Relaxed structures: amorphous In73Si12Zn10Hf5 oxide

A learned potential made each cell by melting and quenching, and DFT then relaxed it at 0 K.

A cell of the glass, with its volume free (Hf2In28O60Si5Zn4), relaxed in r2SCAN+rVV10:
99
Lattice="10.959 0 0 0 10.959 0 0 0 10.959" pbc="T T T"
O 10.265 3.529 0.346
O 1.542 5.37 0.27
O 10.717 9.365 0.337
In 6.505 2.448 0.409
In 9.052 10.777 0.487
In 7.297 5.97 0.72
Zn 10.593 5.498 0.785
O 4.721 10.135 0.868
O 2.415 2.89 1.513
O 2.096 8.401 1.486
In 2.834 6.313 1.638
O 5.861 7.279 1.632
Si 0.44 8.625 1.616
O 10.562 7.274 1.894
O 8.15 9.481 1.89
O 9.935 0.88 2.047
O 5.025 2.346 2.141
O 7.639 2.303 2.097
O 4.299 4.844 2.209
In 9.505 3.044 2.329
Si 3.722 3.285 2.41
In 3.324 9.879 2.36
O 7.764 5.26 2.573
O 10.414 4.865 2.755
Zn 6.609 8.774 2.756
O 0.404 9.592 2.938
In 0.754 0.816 3.038
In 5.894 5.861 3.447
In 9.272 6.508 3.531
O 2.611 0.327 3.641
O 2.038 6.176 3.566
O 4.763 8.991 3.555
In 9.105 10.137 3.621
In 6.535 2.197 3.822
In 1.182 4.318 3.837
O 0.079 2.556 3.915
O 3.067 3.214 3.924
O 7.216 7.466 4.16
O 7.31 10.947 4.187
O 9.678 8.329 4.699
O 6.091 4.218 4.79
O 10.609 0.038 4.871
O 5.131 1.107 4.876
O 4.491 6.688 4.939
Si 4.215 8.302 4.935
O 8.421 2.571 4.973
O 2.621 8.553 5.066
In 0.598 9.17 5.22
In 3.189 1.583 5.358
O 9.113 5.722 5.532
Zn 2.23 6.47 5.577
In 10.234 1.829 5.845
Hf 6.246 10.686 5.838
O 0.945 4.848 5.851
In 7.791 4.148 6.116
O 5.021 9.063 6.139
In 8.054 7.668 6.16
O 1.318 1.939 6.536
O 3.936 3.211 6.523
In 4.935 5.092 6.487
O 0.74 7.544 6.664
O 7.802 9.671 6.711
O 6.708 6.184 6.967
In 10.481 5.733 7.226
O 3.587 0.511 7.288
In 2.075 3.816 7.349
O 6.397 0.946 7.421
O 3.147 5.752 7.356
O 0.849 9.981 7.494
O 9.446 1.452 7.706
Zn 4.036 9.646 7.78
O 6.234 3.928 7.873
O 8.992 4.263 8.02
O 8.962 7.007 8.033
Si 1.252 8.485 7.955
In 4.871 2.235 8.176
O 2.822 8.281 8.252
In 8.037 0.088 8.37
In 1.758 0.793 8.44
O 0.797 4.836 8.697
Hf 7.438 5.477 8.781
O 2.928 2.867 9.075
O 0.597 7.716 9.229
In 2.313 6.285 9.34
In 9.605 2.733 9.422
O 5.167 9.792 9.383
O 0.447 1.698 9.742
O 8.415 9.654 9.802
O 6.673 6.988 9.851
In 9.576 7.989 9.853
O 2.831 10.951 10.106
O 5.169 1.37 10.18
O 8.134 1.396 10.276
Si 4.397 10.892 10.377
O 6.949 4.267 10.48
O 9.096 6.13 10.611
In 1.499 3.273 10.651
O 3.732 6.78 10.737
In 5.228 8.146 10.701

A cell of the glass, with its volume free (Hf2In30O63Si5Zn4), relaxed in r2SCAN+rVV10:
104
Lattice="11.004 0 0 0 11.004 0 0 0 11.004" pbc="T T T"
O 2.003 2.516 0.106
O 9.336 6.549 0.088
O 0.769 4.793 0.192
In 5.776 10.188 0.242
O 10.911 0.646 0.346
In 9.079 8.614 0.422
In 8.884 1.346 0.52
O 4.42 3.471 0.835
O 0.166 8.62 0.772
O 7.06 8.76 0.945
O 5.446 6.409 1.103
O 2.358 6.686 1.142
In 3.316 1.568 1.349
O 9.436 3.14 1.257
In 0.167 6.442 1.261
In 0.464 2.931 1.449
Hf 6.159 4.294 1.559
O 2.565 9.781 1.706
In 0.438 10.433 2.01
O 9.274 0.11 2.219
O 7.771 5.37 2.218
O 4.876 10.671 2.226
O 6.868 2.648 2.407
In 7.183 7.333 2.452
O 1.459 1.251 2.593
In 3.736 6.332 2.566
O 9.082 8.28 2.634
Si 3.68 9.719 2.882
In 8.767 3.778 3.183
O 10.932 6.624 3.325
O 3.903 2.015 3.403
O 5.234 5.028 3.355
O 4.167 8.22 3.359
In 5.849 1.184 3.456
O 10.914 3.795 3.477
O 0.476 9.156 3.634
Si 8.74 0.329 3.727
Si 10.272 8.101 3.754
O 2.652 5.223 3.906
O 7.216 10.701 3.865
O 8.914 1.854 4.259
O 6.776 7.541 4.435
O 3.295 10.302 4.373
In 2.206 1.059 4.592
In 3.955 3.751 4.607
O 9.413 10.202 4.674
In 1.04 5.844 4.925
O 7.956 4.642 5.092
Zn 6.146 5.799 5.088
O 9.55 7.753 5.207
O 5.994 1.853 5.381
In 10.751 2.902 5.377
Hf 7.745 9.131 5.393
O 0.438 0.978 5.608
O 2.27 2.949 5.648
In 3.886 8.395 5.58
O 1.967 7.492 5.877
O 5.721 9.548 5.999
O 5.253 4.268 6.109
O 10.775 4.907 6.212
In 8.9 6.01 6.436
Zn 10.103 10.867 6.367
In 7.219 3.171 6.529
O 5.017 6.836 6.652
In 5.634 0.46 6.827
O 8.132 10.557 6.913
O 9.31 2.585 6.959
O 7.774 7.887 7.058
O 3.57 0.904 7.333
In 2.466 2.66 7.739
In 1.566 8.383 7.728
O 3.586 8.968 7.65
O 10.881 9.633 7.673
O 7.233 4.946 7.831
In 5.882 8.302 7.906
In 5.036 5.149 7.995
O 6.625 1.807 8.121
Zn 9.283 8.503 8.205
O 9.65 6.567 8.333
O 0.502 1.905 8.364
Si 9.978 2.548 8.454
O 1.98 4.518 8.504
Zn 7.751 0.131 8.794
O 4.245 3.368 8.903
O 5.846 10.162 8.895
In 3.67 10.632 8.964
In 0.28 5.479 9.115
O 9.802 3.966 9.202
O 9.234 1.388 9.329
O 1.332 7.255 9.406
In 10.997 10.933 9.428
O 6.461 7.104 9.637
O 1.859 9.998 9.637
In 8.18 5.432 9.696
O 9.057 9.748 9.703
O 4.169 5.972 9.812
In 5.742 2.365 9.978
In 2.871 4.352 10.483
O 6.843 4.093 10.647
Si 5.144 7.019 10.605
O 4.336 0.719 10.666
O 4.4 8.489 10.734
O 7.015 0.846 10.881
In 2.189 8.413 10.993

A cell of the glass, with its volume free (Hf2In28O58Si4Zn4), relaxed in r2SCAN+rVV10:
96
Lattice="10.8041 0 0 0 10.8041 0 0 0 10.8041" pbc="T T T"
O 0.21 0.867 0.133
O 1.342 3.95 0.167
In 7.128 6.01 0.374
O 2.696 9.034 0.495
In 4.029 10.671 0.649
O 5.943 0.963 0.668
Zn 10.312 4.046 0.779
O 0.031 8.58 0.901
O 6.86 4.102 0.958
O 7.404 7.893 1.164
O 8.257 10.488 1.187
In 1.903 2.3 1.306
O 10.041 5.855 1.423
O 4.563 6.677 1.637
In 9.59 1.172 1.733
Zn 1.778 8.451 2.126
O 2.591 0.548 2.179
O 10.709 2.769 2.213
In 9.136 8.852 2.22
O 5.063 9.761 2.275
Hf 6.577 0.397 2.569
O 1.556 6.477 2.557
O 7.797 2.027 2.664
In 5.936 7.9 2.672
In 3.351 5.316 2.814
Si 10.758 6.269 2.88
O 2.366 3.471 3.044
Hf 6.796 3.855 3.057
O 4.944 4.088 3.091
O 10.275 10.581 3.19
O 7.447 5.73 3.282
O 10.107 7.603 3.51
O 7.507 9.659 3.533
O 5.227 1.153 3.839
O 2.766 8.802 3.796
In 3.445 10.77 3.944
In 0.644 3.281 4.102
O 10.537 5.157 4.074
O 6.077 7.741 4.679
Si 10.42 0.169 4.754
O 10.175 1.806 4.929
O 3.434 5.858 4.939
O 6.927 3.414 5.11
In 7.55 6.105 5.302
Zn 1.686 8.592 5.298
O 1.143 10.674 5.297
In 7.307 9.56 5.616
O 9.399 10.186 5.732
In 5.303 1.972 5.782
O 1.543 4.161 5.883
O 3.67 0.526 6.046
In 4.55 7.421 5.984
In 8.415 2.379 6.114
Si 3.07 4.732 6.074
O 7.01 0.808 6.151
In 10.789 5.645 6.261
O 4.251 3.662 6.379
O 8.873 4.937 6.432
O 0.544 7.604 6.411
O 8.326 7.781 6.466
O 6.039 6.14 6.856
O 3.108 8.533 6.873
O 5.873 8.959 7.109
In 1.755 0.702 7.184
O 3.077 5.605 7.48
In 9.878 8.967 7.454
O 9.754 2.698 7.611
In 4.437 10.16 7.935
Zn 1.955 7.504 8.062
O 0.007 10.786 8.147
In 5.239 4.769 8.17
In 7.082 7.489 8.25
O 2.223 2.462 8.274
O 4.823 1.442 8.411
O 0.14 5.39 8.486
O 6.955 3.751 8.616
In 8.98 4.428 8.572
O 2.587 10.431 8.795
O 0.365 8.285 8.97
O 8.326 8.957 8.978
In 9.809 1.429 9.243
Si 3.605 2.212 9.154
In 1.995 4.608 9.166
O 7.8 0.959 9.348
O 4.037 3.773 9.512
O 5.673 6.487 9.604
O 8.571 6.23 9.65
O 2.292 6.624 9.849
O 5.135 9.387 9.957
In 1.044 9.885 10.17
In 6.905 2.548 10.341
In 10.573 6.882 10.347
In 7.139 10.051 10.269
O 9.133 3.144 10.389
O 3.249 1.604 10.613
In 4.026 7.516 10.582

A cell of the glass, with its volume free (Hf2In28O60Si5Zn4), relaxed in r2SCAN+rVV10:
99
Lattice="10.8713 0 0 0 10.8713 0 0 0 10.8713" pbc="T T T"
O 8.912 7.896 0.087
O 5.565 9.181 0.232
O 8.218 10.254 0.156
O 1.66 5.803 0.28
O 2.773 8.976 0.527
In 4.592 2.238 0.575
In 10.822 7.058 0.59
O 4.234 5.775 0.652
O 0.709 10.832 0.808
In 9.77 3.748 0.937
Zn 8.059 1.134 1.041
O 3.346 0.738 1.111
O 6.863 6.785 1.11
O 2.993 3.582 1.266
Si 2.797 5.191 1.271
Hf 7.343 8.733 1.305
In 1.627 1.953 1.391
In 6.154 4.914 1.68
O 8.003 3.896 2.027
In 4.3 10.056 2.18
O 5.493 2.899 2.418
O 0.411 7.937 2.371
O 6.441 10.307 2.404
O 0.191 3.192 2.565
O 8.964 0.916 2.708
In 0.716 9.91 2.696
O 2.458 5.636 2.809
O 4.672 8.063 2.939
O 9.917 5.765 3.158
O 1.232 1.011 3.317
O 8.053 8.428 3.324
O 2.605 9.579 3.548
O 4.232 0.865 3.738
O 6.318 5.669 3.688
Hf 10.277 1.721 3.949
Si 5.109 2.237 3.883
In 8.292 4.704 3.91
In 2.816 7.502 3.867
In 0.766 4.907 4.027
In 10.047 7.639 4.144
In 7.65 10.661 4.07
In 6.219 7.816 4.265
O 10.342 9.72 4.412
O 4.256 3.3 4.745
O 6.447 1.689 4.757
O 9.68 3.382 4.82
In 2.541 0.44 4.921
O 1.121 6.873 5.001
In 5.18 5.023 5.43
O 8.946 0.744 5.481
O 3.761 6.588 5.532
O 6.316 9.673 5.51
O 7.317 4.222 5.738
O 0.593 1.534 5.751
O 1.328 4.094 5.861
O 9.427 6.513 5.874
O 6.347 6.906 6.151
O 1.746 9.884 6.27
In 8.228 2.488 6.411
In 10.542 10.336 6.445
In 5.723 0.574 6.522
O 3.67 1.061 6.664
Si 0.538 2.924 6.662
Zn 7.742 5.732 6.75
In 2.296 6.495 7.017
O 5.127 4.183 7.309
Si 9.983 6.884 7.386
O 9.971 3.055 7.479
O 10.147 8.489 7.486
In 3.458 2.967 7.622
In 5.905 8.254 7.613
O 6.993 1.621 7.885
In 2.969 10.049 7.888
O 1.453 2.573 7.979
O 0.43 6.126 7.96
O 5.059 10.164 8.135
O 8.666 6.378 8.264
O 3.405 7.982 8.314
O 10.044 0.151 8.355
O 2.82 5.023 8.482
O 7.512 9.206 8.528
In 4.85 4.931 9.246
O 5.787 6.838 9.235
In 10.658 1.819 9.269
In 9.423 9.326 9.414
O 4.335 2.885 9.535
Zn 1.116 4.783 9.498
O 1.989 10.841 9.465
Zn 7.166 2.695 9.56
In 6.479 10.578 9.686
In 7.857 6.194 10.178
O 0.507 8.692 10.162
O 6.651 4.413 10.348
In 4.184 7.759 10.404
O 8.932 2.3 10.468
O 0.695 3.047 10.644
O 9.862 5.396 10.603
Si 1.575 9.838 10.659
O 6.382 1.392 10.856

A cell of the glass, with its volume free (Hf2In30O63Si5Zn4), relaxed in r2SCAN+rVV10:
104
Lattice="11.1005 0 0 0 11.1005 0 0 0 11.1005" pbc="T T T"
In 3.61 5.858 0.034
O 8.355 7.612 0.242
O 2.916 7.958 0.34
O 10.478 9.285 0.251
O 6.352 9.471 0.524
O 4.47 0.378 0.707
O 6.491 2.64 0.666
In 0.788 3.474 0.932
In 6.582 0.507 1.002
O 7.414 5.272 0.979
O 10.811 5.679 0.99
O 9.82 3.011 1.112
In 6.464 7.292 1.074
O 1.842 10.154 1.179
O 2.199 5.005 1.512
O 4.931 5.895 1.602
Si 2.507 8.724 1.745
In 9.15 4.961 2.011
O 4.245 2.701 2.097
In 5.912 4.119 2.213
In 10.972 9.789 2.248
O 8.075 0.247 2.306
O 1.583 2.224 2.388
In 3.325 0.682 2.464
O 3.884 9.109 2.474
Zn 0.94 6.198 2.583
O 1.276 8.076 2.567
In 8.985 2.036 2.834
O 6.627 7.679 3.115
O 7.753 3.769 3.24
In 2.94 3.959 3.177
O 10.466 0.474 3.301
O 9.596 8.96 3.511
O 9.693 6.038 3.71
O 4.961 0.135 3.836
O 1.952 11.082 3.906
O 10.446 3.171 4.061
O 4.845 4.52 4.051
In 5.217 8.964 4.135
Hf 0.75 1.655 4.263
O 1.54 5.254 4.272
In 8.305 7.528 4.278
In 8.715 10.638 4.329
O 7.92 1.485 4.794
O 2.471 2.659 4.8
O 4.429 7.074 5.001
O 7.104 9.471 5.077
In 10.745 5.017 5.195
Si 5.1 5.615 5.248
Zn 3.168 0.018 5.322
In 7.714 3.602 5.353
In 5.931 0.962 5.498
O 6.732 5.595 5.503
O 4.113 9.594 6.019
O 0.342 1.285 6.213
In 2.364 4.028 6.245
Zn 3.082 8.002 6.171
O 8.906 7.581 6.318
O 9.662 10.38 6.298
O 4.04 1.232 6.524
O 9.163 4.488 6.519
O 4.244 4.92 6.506
O 1.178 7.807 6.553
O 6.457 2.688 6.742
O 0.734 4.98 7.082
In 7.471 9.259 7.134
Si 10.508 0.402 7.186
O 6.538 11.089 7.315
In 10.513 8.592 7.399
In 7.919 6.092 7.475
O 6.327 7.539 7.626
In 4.956 3.593 8.033
O 9.499 1.294 8.077
O 2.752 3.207 8.142
O 3.638 7.311 8.067
In 4.342 11.043 8.083
In 1.609 6.641 8.233
O 0.294 10.53 8.187
Zn 10.015 4.219 8.321
In 7.379 1.526 8.448
O 6.556 4.918 8.44
Si 5.095 7.717 8.678
O 8.832 9.044 8.677
O 9.557 6.035 8.878
O 5.214 9.345 8.968
O 5.267 1.694 9.153
O 0.53 8.066 9.348
O 8.434 3.179 9.405
Si 1.838 3.639 9.407
O 0.223 3.38 9.495
O 2.892 10.479 9.595
O 2.06 5.263 9.719
Hf 0.961 10.16 10.128
O 4.734 4.248 10.195
O 5.235 7.104 10.193
In 9.742 1.827 10.284
In 6.948 4.299 10.345
O 7.973 0.49 10.389
In 10.199 7.061 10.591
In 8.375 9.544 10.644
O 2.337 2.811 10.715
O 0.226 0.724 10.766
In 4.355 9.536 10.895
In 4.375 2.363 11.027

A cell of the glass, with its volume free (Hf2In30O63Si5Zn4), relaxed in r2SCAN+rVV10:
104
Lattice="11.0613 0 0 0 11.0613 0 0 0 11.0613" pbc="T T T"
O 2.159 1.038 0.08
O 1.28 9.154 0.193
O 8.459 9.874 0.151
In 2.198 5.157 0.298
Si 3.75 1.309 0.368
O 4.142 2.794 0.944
In 10.884 7.77 1.055
In 8.164 2.236 1.313
In 5.165 5.434 1.272
O 4.029 0.166 1.491
O 7.139 5.977 1.527
O 1.381 3.993 1.725
In 1.596 10.682 1.651
O 1.55 6.649 1.823
O 9.736 1.171 2.087
O 6.963 8.855 2.078
O 4.673 7.457 2.169
In 8.734 10.304 2.183
O 10.703 9.534 2.262
O 7.192 0.665 2.591
O 10.021 6.452 2.596
O 7.33 3.511 2.678
O 1.498 1.33 2.807
In 2.97 2.914 2.799
O 4.067 4.907 2.999
Si 5.848 8.179 3.018
Hf 0.563 5.244 3.14
In 8.39 5.225 3.099
In 5.254 0.342 3.181
In 2.839 7.562 3.201
O 2.105 9.457 3.305
O 10.117 3.949 3.5
In 10.796 1.959 3.684
O 5.116 9.393 3.87
O 6.489 7.032 4.038
O 4.18 1.839 4.06
Zn 7.308 2.379 4.214
O 1.63 3.741 4.303
O 9.024 9.466 4.316
In 0.271 9.649 4.311
O 1.197 6.616 4.528
In 4.984 5.537 4.881
O 9.041 1.694 5.15
O 3.742 7.161 5.148
O 6.355 0.928 5.153
O 6.06 3.785 5.206
In 8.198 7.689 5.16
O 0.471 0.442 5.333
O 8.58 5.631 5.29
In 7.99 10.872 5.517
Si 1.777 3.579 5.91
In 4.623 9.098 5.933
O 6.834 9.128 5.997
In 4.803 2.03 6.094
O 0.043 8.625 6.131
O 2.496 9.165 6.056
Hf 1.869 7.254 6.335
O 2.676 2.325 6.401
O 0.2 3.49 6.435
Zn 10.084 5.141 6.431
O 2.452 4.952 6.483
In 2.157 0.064 6.814
In 10.344 1.524 6.841
O 4.294 0.065 6.867
In 7.062 4.374 6.933
O 5.844 6.02 7
O 8.9 7.891 7.242
O 9.336 10.535 7.191
Si 10.074 9.059 7.313
O 0.242 6.294 7.415
O 5.888 2.845 7.758
O 4.974 8.489 7.922
In 7.058 8.531 8.016
O 0.848 1.009 8.103
O 8.758 4.74 8.081
O 2.906 6.875 8.159
O 8.988 2.143 8.418
In 1.637 5.079 8.484
O 10.741 8.962 8.762
O 2.467 9.953 8.818
In 4.933 6.409 8.871
In 4.572 10.42 8.901
O 6.845 10.331 9.037
Si 9.333 3.583 9.129
Zn 10.587 7.013 9.135
O 10.924 3.843 9.243
In 8.605 0.311 9.72
O 6.77 7.337 9.742
Zn 0.715 10.383 9.668
In 5.832 2.764 9.808
O 2.461 3.719 9.779
In 0.966 2.164 9.884
O 4.479 1.19 9.968
In 2.712 8.157 10.046
O 1.174 6.52 10.136
O 5.949 4.781 10.213
O 10.554 0.696 10.371
O 8.677 3.813 10.606
O 4.55 9.161 10.608
O 7.2 1.538 10.732
In 7.889 5.794 10.681
O 9.562 6.968 10.71
O 3.874 6.309 10.812
In 6.552 9.084 11.052
